Relaxed structures from a DFT study of a free-standing 0.6 nm diameter [110] nanowire of W (Im-3m); 8 atoms per repeat

They can include metastable forms, forms that only their symmetry keeps from distorting, and reference structures, such as a clean host or a free molecule. Many lattices were held, and may come from another functional.

A wire (8 W atoms), relaxed in PBEsol:
8
Lattice="4.487 0 0 0 16.3 0 0 -8.15 14.1162" pbc="T F F"
W 2.244 3.328 5.992
W 0 4.822 5.992
W 0 1.843 6.263
W 2.244 6.307 6.263
W 2.244 1.843 7.853
W 0 6.307 7.853
W 0 3.328 8.124
W 2.244 4.822 8.124

A wire (8 W atoms), relaxed in r2SCAN:
8
Lattice="4.487 0 0 0 16.3 0 0 -8.15 14.1162" pbc="T F F"
W 2.244 3.318 5.998
W 0 4.832 5.998
W 0 1.83 6.25
W 2.244 6.32 6.25
W 2.244 1.83 7.866
W 0 6.32 7.866
W 0 3.318 8.118
W 2.244 4.832 8.118

A wire (8 W atoms, net moment 1.4 μB), relaxed in r2SCAN:
8
Lattice="4.487 0 0 0 16.3 0 0 -8.15 14.1162" pbc="T F F"
W 2.244 3.322 5.998
W 0 4.828 5.998
W 0 1.826 6.258
W 2.244 6.324 6.258
W 2.244 1.826 7.858
W 0 6.324 7.858
W 0 3.322 8.118
W 2.244 4.828 8.118
